Relaxed structures from a DFT study of a Si dangling bond (backed by two Si and one O) near the interface of HfO2/SiO2 on Si(001)

They can include metastable forms and reference structures, such as a clean host or a free molecule. Learned potentials proposed many of the starting structures, and made any amorphous part.

A periodic cell (H3Hf33O130Si122, charge -1), relaxed in r2SCAN:
288
Lattice="10.8885 0 0 0 10.8885 0 1.0762 -0.3654 37.9438" pbc="T T T"
O 2.855 2.73 0.111
O 8.317 8.113 0.164
Si 9.461 9.27 0.248
Si 4.034 3.856 0.274
Si 1.593 1.735 0.406
Si 2.002 7.05 0.365
Si 4.101 9.387 0.404
Si 7.199 6.975 0.481
Si 7.51 1.799 0.557
Si 9.18 3.58 0.591
Si 0.241 8.15 1.529
Si 2.825 0.052 1.6
Si 5.673 2.782 1.641
Si 8.483 0.021 1.701
Si 3.028 5.464 1.707
Si 5.632 8.198 1.729
Si 0.102 2.767 1.839
Si 8.306 5.388 1.78
Si 4.269 1.38 2.965
Si 9.78 6.798 2.984
Si 1.528 9.534 2.988
Si 7.032 9.576 3.036
Si 6.926 4.106 3.147
Si 1.56 4.159 3.059
Si 4.342 6.806 3.117
Si 9.783 1.297 3.182
Si 5.627 0.03 4.374
Si 2.927 2.741 4.368
Si 8.348 2.71 4.431
Si 0.21 5.492 4.424
Si 2.91 8.191 4.377
Si 8.402 8.17 4.36
Si 5.645 5.47 4.525
Si 0.256 10.841 4.485
Si 1.605 1.376 5.784
Si 6.978 1.367 5.774
Si 4.249 4.085 5.795
Si 9.732 4.097 5.768
Si 1.561 6.847 5.769
Si 7.056 6.84 5.799
Si 4.283 9.546 5.757
Si 9.733 9.502 5.789
Si 8.36 0.002 7.108
Si 0.213 2.735 7.129
Si 5.636 2.735 7.134
Si 2.902 5.476 7.125
Si 5.659 8.195 7.134
Si 2.95 0.021 7.157
Si 8.392 5.455 7.162
Si 0.203 8.16 7.157
Si 4.312 1.385 8.523
Si 9.714 1.367 8.472
Si 1.561 4.121 8.494
Si 6.996 4.089 8.497
Si 4.284 6.812 8.481
Si 9.743 6.814 8.541
Si 1.566 9.529 8.493
Si 7.028 9.55 8.502
Si 11.053 -0.019 9.824
Si 2.954 2.788 9.842
Si 5.694 0.03 9.867
Si 8.353 2.719 9.853
Si 11.099 5.45 9.892
Si 5.635 5.452 9.854
Si 2.943 8.179 9.853
Si 8.364 8.185 9.885
Si 1.553 1.383 11.073
Si 9.687 4.093 11.208
Si 1.583 6.827 11.232
Si 6.976 6.816 11.217
Si 4.349 9.538 11.193
Si 7.03 1.367 11.285
Si 4.31 4.116 11.284
Si 9.71 9.544 11.279
Si 2.962 0.087 12.396
Si 11.087 2.682 12.445
Si 2.944 5.503 12.624
Si 8.35 5.493 12.573
Si 5.675 8.187 12.628
Si 11.092 8.165 12.595
Si 8.334 -0.02 12.703
Si 5.683 2.738 12.657
Si 1.664 9.606 13.744
Si 1.458 4.112 13.768
Si 4.27 1.326 13.92
Si 9.794 1.355 13.929
Si 7.036 4.133 14.017
Si 9.786 6.752 13.955
Si 4.247 6.92 14.044
Si 7.008 9.484 14.149
Si 2.606 2.551 15.04
Si 0.563 0.199 15.159
Si 8.771 3.022 15.2
Si 3.282 8.779 15.216
Si 5.094 10.411 15.227
Si 11.053 5.305 15.315
Si 5.862 5.772 15.293
Si 8.269 7.83 15.428
O 1.578 1.399 15.61
O 9.854 4.12 15.738
O 7.059 6.779 15.76
O 3.083 3.316 16.403
O 8.174 2.215 16.507
H 5.366 -0.042 16.629
O 11.203 10.261 16.568
O 5.132 5.401 16.711
O 2.507 8.674 16.697
O 8.913 8.092 16.942
Si 1.285 9.364 17.527
Si 2.603 3.384 17.938
O 6.485 3.557 17.943
Si 7.87 2.721 18.004
O 10.012 5.912 18.041
O 1.076 3.96 18.096
Si 5.314 4.656 18.116
Si 9.792 7.51 18.177
O 11.225 8.257 18.236
O 9.233 3.455 18.538
O 2.698 1.903 18.57
O 3.83 4.217 18.636
Si 10.51 4.486 18.638
O 1.955 10.261 18.707
O 7.465 1.489 18.954
O 5.93 5.597 19.295
Si 2.07 0.77 19.509
O 9.007 7.766 19.623
O 0.571 1.3 19.888
O 6.672 10.077 19.984
Si 7.539 0.553 20.246
O 10.742 4.731 20.222
O 9.132 0.261 20.458
Si 6.377 5.194 20.796
O 2.929 0.595 20.871
Si 10.4 1.045 21.049
O 7.823 4.546 21.087
Si 9.193 7.998 21.213
Hf 5.998 8.8 21.295
O 5.279 4.159 21.437
O 6.367 6.662 21.516
O 7.073 1.223 21.638
O 10.349 8.965 21.612
O 3.248 5.767 21.664
Hf 9.719 4.474 21.806
O 10.031 2.422 21.907
O 4.146 8.242 21.9
O 7.847 8.568 22.049
O 9.322 6.587 22.073
O 2.838 3.155 22.169
Si 3.883 4.372 22.187
O 1.545 7.707 22.152
O 11.066 0.295 22.33
Si 3.008 7.193 22.371
O 5.401 10.276 22.568
Hf 3.135 1.043 22.773
O 11.285 4.823 23.146
Hf 0.69 9.246 23.124
Hf 7.578 6.634 23.319
O 2.586 9.966 23.29
Hf 6.574 0.857 23.519
O 4.894 1.96 23.572
O 1.588 1.825 23.741
O 3.837 4.604 23.848
O 6.463 5.009 23.822
Hf 10.432 1.552 23.944
O 8.404 1.988 24.005
O 8.853 4.874 23.955
O 3.338 7.209 24.048
O 5.877 7.615 24.046
Hf 4.44 9.196 24.114
Hf 1.84 3.838 24.168
Hf 10.423 6.042 24.724
O 11.456 7.839 24.661
O 10.627 10.614 24.727
O 8.72 7.459 24.781
O 6.217 10.154 24.884
Hf 7.501 3.613 25.008
Hf 5.035 5.928 24.982
O 3.713 0.345 25.061
O 10.991 3.08 25.256
O 6.573 1.678 25.538
O 1.371 5.489 25.465
Hf 4.534 2.205 25.707
O 2.711 3.021 25.899
O 5.583 4.017 25.935
Hf 2.152 7.325 26.004
O 3.71 8.78 26.023
O 6.692 6.281 26.326
O 3.753 6.029 26.506
O 8.599 9.776 26.516
O 9.781 6.003 26.603
Hf 6.816 -0.233 26.744
O 1.45 0.783 26.846
Hf 8.292 7.592 26.773
Hf 10.518 10.429 26.78
O 7.99 3.764 26.904
O 1.276 9.129 26.864
Hf 3.018 10.482 26.896
O 9.918 1.459 27.032
Hf 0.933 2.722 27.149
O 4.684 0.905 27.35
O 6.484 8.832 27.551
Hf 6.502 4.922 27.888
O 9.967 7.952 28.013
O 1.939 6.912 28.066
O 7.259 1.141 28.185
O 10.383 3.921 28.197
O 2.231 3.801 28.315
Hf 8.87 2.502 28.372
O 4.895 3.683 28.461
Hf 3.374 5.479 28.489
O 8.017 6.177 28.546
Hf 9.949 5.862 28.742
O 5.217 6.401 28.845
O 2.768 9.727 28.863
O 10.613 10.341 28.867
Hf 0.828 8.519 28.97
Hf 5.588 1.886 29.198
O 0.916 1.875 29.343
O 7.291 3.475 29.399
Hf 5.755 8.341 29.38
O 5.401 10.499 29.66
O 3.717 1.516 29.89
O 11.062 6.943 30.105
Hf 2.347 2.979 30.195
O 9.27 1.886 30.267
O 2.894 5.121 30.376
O 7.37 8.214 30.359
Hf 3.596 10.373 30.517
Hf 10.891 0.496 30.578
O 9.529 4.67 30.733
O 4.396 8.482 30.884
O 0.913 9.368 30.879
O 5.841 2.508 31.232
Hf 7.919 3.25 31.389
O 1.933 0.863 31.598
O 1.045 3.693 31.649
Si 7.701 8.409 31.929
Si 10.567 4.509 31.953
O 3.494 3.387 32.064
O 7.061 4.934 32.065
Hf 11.156 7.874 32.133
O 2.385 7.218 32.25
O 9.163 7.847 32.186
O 9.872 0.098 32.269
O 7.454 9.956 32.304
Si 4.821 2.603 32.507
Hf 2.504 5.19 32.456
O 7.798 1.71 32.617
O 11.226 5.82 32.615
O 6.492 7.595 32.746
O 3.195 9.842 32.693
Si 8.399 0.251 32.916
O 4.247 1.118 32.871
O 4.714 5.95 32.935
Si 2.732 0.48 32.987
Hf 4.044 7.958 32.952
O 9.747 3.598 33.056
Si 6.365 5.942 33.084
O 5.432 3.317 33.839
O 11.18 8.727 33.919
O 1.91 0.782 34.306
O 2.429 5.206 34.414
O 8.251 0.071 34.537
O 7.174 5.839 34.496
Si 9.969 3.443 34.72
O 3.402 7.623 34.806
O 11.495 2.887 35.053
O 8.771 2.515 35.24
O 9.243 7.471 35.222
O 3.473 2.542 35.309
O 9.624 4.92 35.267
Si 1.943 1.96 35.435
Si 5.101 2.799 35.37
Si 2.429 6.459 35.437
Si 10.739 8.144 35.353
O 6.185 1.569 35.509
Si 8.471 6.065 35.465
Si 7.798 1.245 35.554
O 11.807 6.984 35.71
O 5.431 3.809 36.606
O 10.796 9.228 36.59
O 1.852 1.271 36.896
O 2.855 5.893 36.897
O 8.149 0.786 37.049
O 7.85 5.999 36.961
H 5.824 9.592 37.134
H 10.734 3.63 37.199
O 4.097 7.885 37.862

A periodic cell (H3Hf33O130Si122, charge -1), relaxed in r2SCAN:
288
Lattice="10.8885 0 0 0 10.8885 0 1.0762 -0.3654 37.9438" pbc="T T T"
O 2.851 2.737 0.109
O 8.313 8.12 0.162
Si 4.031 3.861 0.277
Si 9.458 9.275 0.252
Si 1.591 1.741 0.409
Si 2 7.056 0.368
Si 4.098 9.393 0.409
Si 7.197 6.981 0.485
Si 7.507 1.806 0.56
Si 9.177 3.586 0.594
Si 0.238 8.156 1.533
Si 2.823 0.059 1.606
Si 5.67 2.788 1.644
Si 8.48 0.027 1.704
Si 3.025 5.47 1.71
Si 5.63 8.204 1.734
Si 0.1 2.774 1.842
Si 8.304 5.395 1.784
Si 4.267 1.387 2.971
Si 9.778 6.803 2.989
Si 1.525 9.54 2.993
Si 7.03 9.582 3.042
Si 6.924 4.113 3.15
Si 1.557 4.166 3.063
Si 4.339 6.812 3.122
Si 9.781 1.303 3.184
Si 5.627 0.038 4.382
Si 2.925 2.749 4.375
Si 8.347 2.716 4.433
Si 0.207 5.498 4.431
Si 2.907 8.197 4.383
Si 8.4 8.177 4.366
Si 0.253 -0.042 4.49
Si 5.643 5.476 4.53
Si 1.602 1.383 5.789
Si 6.979 1.377 5.782
Si 4.249 4.092 5.803
Si 9.728 4.102 5.775
Si 7.053 6.847 5.805
Si 1.558 6.852 5.778
Si 9.731 9.51 5.795
Si 4.28 9.553 5.762
Si 8.36 0.011 7.116
Si 0.21 2.741 7.136
Si 5.638 2.745 7.145
Si 2.902 5.482 7.131
Si 5.656 8.204 7.14
Si 2.948 0.028 7.162
Si 8.389 5.461 7.168
Si 11.087 8.167 7.164
Si 4.311 1.393 8.527
Si 9.712 1.376 8.483
Si 1.558 4.128 8.497
Si 6.998 4.099 8.511
Si 4.286 6.816 8.489
Si 9.736 6.82 8.544
Si 1.562 9.536 8.498
Si 7.029 9.557 8.506
Si 11.05 -0.017 9.823
Si 2.946 2.79 9.838
Si 5.698 0.042 9.868
Si 8.368 2.744 9.867
Si 5.636 5.467 9.86
Si 11.088 5.451 9.887
Si 2.948 8.191 9.859
Si 8.348 8.18 9.885
Si 1.558 1.373 11.072
Si 9.699 4.115 11.245
Si 1.574 6.831 11.225
Si 6.968 6.823 11.241
Si 4.361 9.546 11.191
Si 7.033 1.384 11.287
Si 4.302 4.124 11.269
Si 9.698 9.543 11.263
Si 2.977 0.096 12.375
Si 11.093 2.694 12.458
Si 5.673 2.764 12.649
Si 2.968 5.537 12.616
Si 8.383 5.487 12.628
Si 5.671 8.211 12.619
Si 11.11 8.205 12.586
Si 8.338 -0.025 12.695
Si 1.682 9.636 13.741
Si 1.584 4.05 13.761
Si 4.282 1.324 13.91
Si 9.793 1.345 13.924
Si 7.008 4.146 14.036
Si 9.71 6.923 13.978
Si 4.254 6.957 14.045
Si 6.986 9.513 14.156
Si 10.456 4.824 14.489
Si 2.656 2.51 15.078
Si 0.565 0.208 15.154
Si 8.667 2.927 15.194
Si 3.283 8.8 15.21
Si 5.084 10.426 15.221
Si 5.847 5.802 15.303
Si 8.211 7.911 15.483
O 1.575 1.408 15.632
O 9.772 4.036 15.801
O 7.058 6.794 15.786
O 3.125 3.299 16.426
O 8.101 2.132 16.522
H 5.367 -0.009 16.616
O 11.197 10.269 16.561
O 5.101 5.45 16.72
O 2.488 8.663 16.685
O 8.878 8.156 16.983
Si 1.286 9.384 17.52
Si 2.593 3.405 17.944
O 6.435 3.561 17.897
O 10.069 5.952 17.915
Si 7.82 2.727 17.993
O 1.062 3.992 18.018
Si 5.289 4.68 18.11
Si 9.792 7.529 18.17
O 11.22 8.286 18.237
O 9.183 3.503 18.469
Si 10.483 4.511 18.549
O 2.682 1.942 18.61
O 3.801 4.265 18.644
O 1.973 10.286 18.686
O 7.427 1.545 19.005
O 5.939 5.593 19.291
Si 2.064 0.78 19.518
O 9.02 7.716 19.627
O 11.446 1.29 19.885
O 6.66 10.09 19.991
O 10.695 4.751 20.143
Si 7.523 0.567 20.262
O 9.117 0.269 20.446
Si 6.377 5.197 20.796
O 2.916 0.591 20.881
Si 10.384 1.047 21.047
O 7.825 4.556 21.092
Si 9.203 7.992 21.212
Hf 5.997 8.806 21.304
O 5.279 4.162 21.434
O 6.364 6.666 21.513
O 10.358 8.969 21.588
O 7.073 1.22 21.664
O 3.247 5.77 21.662
Hf 9.736 4.487 21.77
O 10.027 2.434 21.894
O 4.142 8.245 21.891
O 7.855 8.564 22.039
O 9.338 6.589 22.084
O 2.842 3.156 22.168
Si 3.884 4.376 22.186
O 1.543 7.708 22.15
O 11.038 0.296 22.332
Si 3.006 7.196 22.368
O 5.395 10.279 22.578
Hf 3.139 1.044 22.782
O 11.287 4.821 23.126
Hf 0.685 9.249 23.119
Hf 7.578 6.629 23.314
O 2.579 9.966 23.291
Hf 6.57 0.855 23.54
O 4.895 1.966 23.583
O 1.584 1.825 23.733
O 3.835 4.61 23.846
O 6.46 5.01 23.819
Hf 10.426 1.557 23.944
O 8.852 4.871 23.95
O 8.401 1.987 24.011
O 3.337 7.215 24.045
O 5.876 7.617 24.038
Hf 4.435 9.196 24.118
Hf 1.839 3.839 24.162
Hf 10.418 6.043 24.713
O 11.45 7.843 24.654
O 10.626 10.619 24.728
O 8.715 7.459 24.776
O 6.21 10.15 24.897
Hf 7.502 3.617 25.005
Hf 5.033 5.932 24.98
O 3.71 0.347 25.06
O 10.991 3.086 25.252
O 6.572 1.678 25.549
O 1.369 5.492 25.451
Hf 4.533 2.209 25.716
O 2.708 3.023 25.894
O 5.582 4.021 25.933
Hf 2.145 7.326 26
O 3.706 8.779 26.025
O 6.688 6.284 26.323
O 3.747 6.031 26.502
O 8.596 9.779 26.517
O 9.783 6.008 26.595
Hf 6.812 -0.234 26.755
O 1.449 0.786 26.846
Hf 8.291 7.593 26.77
Hf 10.515 10.433 26.78
O 7.989 3.767 26.902
O 1.272 9.131 26.862
Hf 3.014 10.483 26.897
O 9.917 1.464 27.032
Hf 0.931 2.725 27.147
O 4.681 0.902 27.352
O 6.485 8.829 27.555
Hf 6.5 4.923 27.886
O 9.964 7.955 28.011
O 1.932 6.911 28.062
O 7.258 1.143 28.192
O 10.383 3.925 28.194
O 2.231 3.801 28.312
Hf 8.869 2.507 28.374
O 4.894 3.681 28.455
Hf 3.369 5.481 28.487
O 8.017 6.18 28.54
Hf 9.949 5.867 28.739
O 5.214 6.4 28.843
O 2.764 9.729 28.862
O 10.61 10.344 28.867
Hf 0.824 8.522 28.97
Hf 5.587 1.889 29.202
O 0.915 1.878 29.343
O 7.29 3.48 29.4
Hf 5.753 8.339 29.383
O 5.399 10.499 29.66
O 3.716 1.518 29.892
O 11.059 6.947 30.104
Hf 2.345 2.982 30.195
O 9.271 1.892 30.267
O 2.892 5.124 30.373
O 7.367 8.213 30.362
Hf 3.593 10.374 30.517
Hf 10.889 0.5 30.578
O 9.528 4.675 30.731
O 4.392 8.483 30.884
O 0.911 9.371 30.878
O 5.839 2.514 31.233
Hf 7.919 3.256 31.39
O 1.932 0.866 31.598
O 1.044 3.697 31.648
Si 7.7 8.412 31.931
Si 10.565 4.514 31.952
O 3.492 3.392 32.063
O 7.06 4.94 32.066
Hf 11.154 7.879 32.136
O 2.384 7.222 32.25
O 9.162 7.85 32.187
O 9.869 0.101 32.268
O 7.453 9.96 32.303
Si 4.819 2.608 32.509
Hf 2.503 5.194 32.457
O 7.797 1.714 32.614
O 11.225 5.825 32.613
O 3.195 9.847 32.693
O 6.49 7.599 32.75
Si 8.397 0.255 32.916
O 4.246 1.123 32.871
O 4.713 5.954 32.935
Si 2.731 0.484 32.988
Hf 4.043 7.962 32.955
O 9.745 3.604 33.054
Si 6.363 5.946 33.087
O 5.429 3.323 33.84
O 11.177 8.732 33.92
O 1.909 0.786 34.307
O 2.428 5.212 34.414
O 8.247 0.076 34.537
O 7.171 5.843 34.499
Si 9.966 3.448 34.721
O 3.4 7.628 34.806
O 11.493 2.891 35.052
O 8.767 2.52 35.237
O 9.24 7.475 35.223
O 3.471 2.548 35.308
O 9.622 4.924 35.267
Si 1.941 1.964 35.438
Si 5.099 2.805 35.373
Si 2.426 6.464 35.44
Si 10.736 8.149 35.356
O 6.182 1.574 35.508
Si 8.469 6.07 35.469
Si 7.796 1.25 35.555
O 11.804 6.987 35.708
O 5.429 3.813 36.608
O 10.795 9.232 36.591
O 1.851 1.276 36.898
O 2.853 5.9 36.9
O 8.147 0.793 37.05
O 7.848 6.004 36.964
H 5.821 9.599 37.139
H 10.73 3.635 37.201
O 4.094 7.892 37.864

A periodic cell (H3Hf33O130Si122, net moment 1 μB), relaxed in r2SCAN:
288
Lattice="10.8885 0 0 0 10.8885 0 1.0762 -0.3654 37.9438" pbc="T T T"
O 2.848 2.739 0.127
O 8.311 8.121 0.18
Si 9.457 9.275 0.245
Si 4.03 3.862 0.271
Si 1.586 1.742 0.403
Si 1.997 7.053 0.359
Si 4.095 9.394 0.402
Si 7.194 6.979 0.479
Si 7.506 1.805 0.551
Si 9.176 3.587 0.589
Si 0.236 8.154 1.526
Si 2.819 0.059 1.598
Si 5.669 2.787 1.637
Si 8.479 0.027 1.698
Si 3.023 5.47 1.705
Si 5.626 8.203 1.727
Si 0.095 2.773 1.84
Si 8.301 5.393 1.782
Si 4.264 1.385 2.962
Si 9.777 6.802 2.984
Si 1.522 9.538 2.985
Si 7.027 9.582 3.032
Si 6.919 4.11 3.145
Si 1.554 4.167 3.058
Si 4.335 6.812 3.115
Si 9.776 1.303 3.18
Si 5.621 0.035 4.372
Si 2.921 2.746 4.364
Si 8.34 2.713 4.429
Si 0.206 5.498 4.429
Si 2.904 8.197 4.374
Si 8.396 8.175 4.357
Si 5.637 5.474 4.521
Si 0.248 10.844 4.481
Si 1.598 1.38 5.778
Si 6.972 1.371 5.773
Si 4.243 4.089 5.792
Si 9.723 4.099 5.765
Si 7.049 6.844 5.794
Si 1.559 6.855 5.773
Si 9.726 9.506 5.786
Si 4.276 9.55 5.753
Si 8.352 0.005 7.107
Si 0.204 2.735 7.123
Si 5.628 2.739 7.132
Si 2.899 5.479 7.126
Si 5.652 8.198 7.128
Si 2.942 0.026 7.151
Si 8.383 5.457 7.155
Si 11.084 8.168 7.157
Si 4.303 1.388 8.518
Si 9.707 1.369 8.472
Si 1.549 4.124 8.485
Si 6.989 4.091 8.496
Si 4.283 6.816 8.485
Si 9.734 6.814 8.531
Si 1.559 9.539 8.496
Si 7.018 9.553 8.498
Si 11.045 -0.011 9.831
Si 2.939 2.792 9.832
Si 5.683 0.033 9.862
Si 8.341 2.718 9.853
Si 5.634 5.454 9.86
Si 11.087 5.451 9.884
Si 2.94 8.187 9.852
Si 8.356 8.18 9.874
Si 1.547 1.394 11.081
Si 9.677 4.095 11.205
Si 1.574 6.829 11.219
Si 6.977 6.822 11.225
Si 4.343 9.543 11.192
Si 7.016 1.367 11.283
Si 4.295 4.114 11.271
Si 9.695 9.538 11.265
Si 2.955 0.091 12.398
Si 11.055 2.676 12.454
Si 5.658 2.736 12.648
Si 2.95 5.527 12.614
Si 8.329 5.469 12.586
Si 5.669 8.193 12.63
Si 11.102 8.18 12.584
Si 8.318 -0.037 12.69
Si 1.521 4.066 13.751
Si 1.659 9.618 13.751
Si 4.268 1.315 13.925
Si 9.772 1.323 13.925
Si 9.726 6.83 13.947
Si 6.984 4.124 14.026
Si 4.244 6.933 14.049
Si 6.989 9.493 14.158
Si 2.624 2.52 15.072
Si 10.896 5.184 15.101
Si 0.548 0.195 15.17
Si 8.68 2.944 15.177
Si 3.27 8.785 15.225
Si 5.084 10.413 15.244
Si 5.836 5.778 15.313
Si 8.228 7.86 15.465
O 1.556 1.404 15.618
O 9.788 4.072 15.654
O 7.053 6.771 15.769
O 3.083 3.319 16.412
O 8.145 2.17 16.515
H 5.358 -0.037 16.643
O 11.191 10.259 16.572
O 5.093 5.432 16.722
O 2.484 8.664 16.693
O 8.901 8.114 16.952
Si 1.279 9.376 17.542
O 6.464 3.572 17.878
O 10.058 5.927 17.941
Si 7.843 2.732 18.003
Si 2.592 3.393 17.952
O 1.065 3.992 18.045
Si 5.301 4.669 18.122
Si 9.788 7.513 18.181
O 11.22 8.263 18.233
O 9.214 3.493 18.471
O 2.675 1.915 18.577
O 3.816 4.231 18.64
Si 10.499 4.508 18.618
O 1.962 10.276 18.7
O 7.431 1.536 18.983
O 5.94 5.59 19.292
Si 2.064 0.777 19.529
O 9.006 7.725 19.618
O 11.45 1.298 19.89
O 6.659 10.092 19.981
O 10.713 4.761 20.191
Si 7.525 0.566 20.257
O 9.122 0.276 20.428
Si 6.383 5.203 20.804
O 2.927 0.597 20.879
Si 10.381 1.051 21.051
O 7.829 4.548 21.074
Si 9.2 8 21.21
Hf 5.996 8.817 21.311
O 5.282 4.168 21.435
O 6.377 6.676 21.507
O 10.37 8.966 21.562
O 7.076 1.224 21.654
O 3.252 5.771 21.658
Hf 9.721 4.484 21.812
O 10.024 2.436 21.893
O 4.143 8.247 21.877
O 7.86 8.583 22.038
O 9.325 6.595 22.075
O 1.545 7.707 22.145
O 2.848 3.157 22.167
Si 3.886 4.379 22.19
O 11.028 0.293 22.333
Si 3.01 7.199 22.364
O 5.389 10.293 22.575
Hf 3.144 1.049 22.791
O 11.289 4.828 23.135
Hf 0.685 9.246 23.113
Hf 7.58 6.65 23.324
O 2.575 9.968 23.284
Hf 6.573 0.864 23.539
O 4.899 1.976 23.584
O 1.581 1.827 23.728
O 3.835 4.617 23.848
O 6.466 5.025 23.815
O 8.856 4.878 23.941
Hf 10.427 1.554 23.954
O 8.402 1.996 24.005
O 3.342 7.222 24.04
O 5.877 7.632 24.032
Hf 4.432 9.207 24.12
Hf 1.84 3.842 24.167
Hf 10.423 6.045 24.725
O 11.455 7.842 24.651
O 10.627 10.616 24.728
O 8.723 7.466 24.781
O 6.212 10.16 24.892
O 3.709 0.352 25.05
Hf 7.499 3.622 25.007
Hf 5.036 5.94 24.979
O 10.993 3.089 25.252
O 6.576 1.685 25.547
O 1.374 5.494 25.458
Hf 4.537 2.215 25.72
O 2.71 3.024 25.893
O 5.583 4.027 25.924
Hf 2.149 7.331 26.002
O 3.708 8.786 26.023
O 6.692 6.287 26.319
O 3.752 6.037 26.501
O 8.595 9.782 26.517
O 9.783 6.007 26.6
Hf 6.811 -0.233 26.756
O 1.448 0.788 26.842
Hf 8.291 7.599 26.777
Hf 10.514 10.433 26.782
O 7.989 3.771 26.9
O 1.272 9.132 26.86
Hf 3.012 10.487 26.896
O 9.916 1.466 27.027
Hf 0.93 2.728 27.151
O 4.683 0.9 27.347
O 6.487 8.828 27.553
Hf 6.501 4.927 27.886
O 9.965 7.957 28.013
O 1.935 6.915 28.062
O 7.258 1.144 28.189
O 10.382 3.926 28.196
O 2.232 3.802 28.312
Hf 8.868 2.507 28.372
O 4.897 3.677 28.445
Hf 3.37 5.483 28.485
O 8.016 6.184 28.541
Hf 9.948 5.867 28.743
O 5.215 6.399 28.841
O 2.764 9.732 28.858
O 10.611 10.346 28.866
Hf 0.826 8.524 28.969
Hf 5.588 1.89 29.2
O 0.915 1.879 29.341
O 7.29 3.482 29.398
Hf 5.754 8.34 29.383
O 5.399 10.498 29.655
O 3.717 1.519 29.89
O 11.06 6.949 30.105
Hf 2.346 2.982 30.194
O 9.27 1.893 30.266
O 2.895 5.125 30.372
O 7.369 8.214 30.362
Hf 3.593 10.375 30.514
Hf 10.89 0.502 30.577
O 9.528 4.677 30.733
O 4.392 8.483 30.883
O 0.915 9.374 30.877
O 5.841 2.513 31.232
Hf 7.919 3.257 31.388
O 1.933 0.87 31.598
O 1.045 3.701 31.647
Si 7.7 8.415 31.931
Si 10.566 4.517 31.952
O 3.493 3.393 32.063
O 7.061 4.939 32.068
Hf 11.154 7.88 32.131
O 9.162 7.854 32.192
O 9.871 0.102 32.268
O 2.384 7.224 32.25
O 7.452 9.963 32.303
Si 4.82 2.609 32.506
Hf 2.505 5.197 32.452
O 7.799 1.718 32.619
O 11.225 5.828 32.614
O 3.196 9.848 32.692
O 6.491 7.601 32.75
Si 8.398 0.257 32.913
O 4.247 1.127 32.877
O 4.712 5.955 32.936
Si 2.733 0.486 32.986
Hf 4.044 7.965 32.952
O 9.748 3.605 33.056
Si 6.362 5.948 33.085
O 5.429 3.324 33.84
O 11.182 8.73 33.922
O 1.91 0.788 34.307
O 2.424 5.209 34.414
O 8.25 0.076 34.536
O 7.171 5.844 34.499
Si 9.968 3.45 34.718
O 3.401 7.627 34.808
O 11.493 2.893 35.059
O 8.772 2.522 35.246
O 9.242 7.476 35.231
O 3.472 2.548 35.32
O 9.623 4.924 35.272
Si 1.941 1.966 35.433
Si 5.099 2.805 35.367
Si 2.427 6.463 35.433
Si 10.739 8.147 35.352
Si 7.798 1.252 35.549
O 6.184 1.577 35.513
Si 8.47 6.069 35.463
O 11.807 6.99 35.721
O 5.427 3.813 36.61
O 10.792 9.232 36.593
O 1.848 1.278 36.899
O 2.854 5.895 36.897
O 8.146 0.791 37.048
O 7.849 6.002 36.964
H 5.821 9.601 37.136
H 10.739 3.645 37.204
O 4.09 7.893 37.868
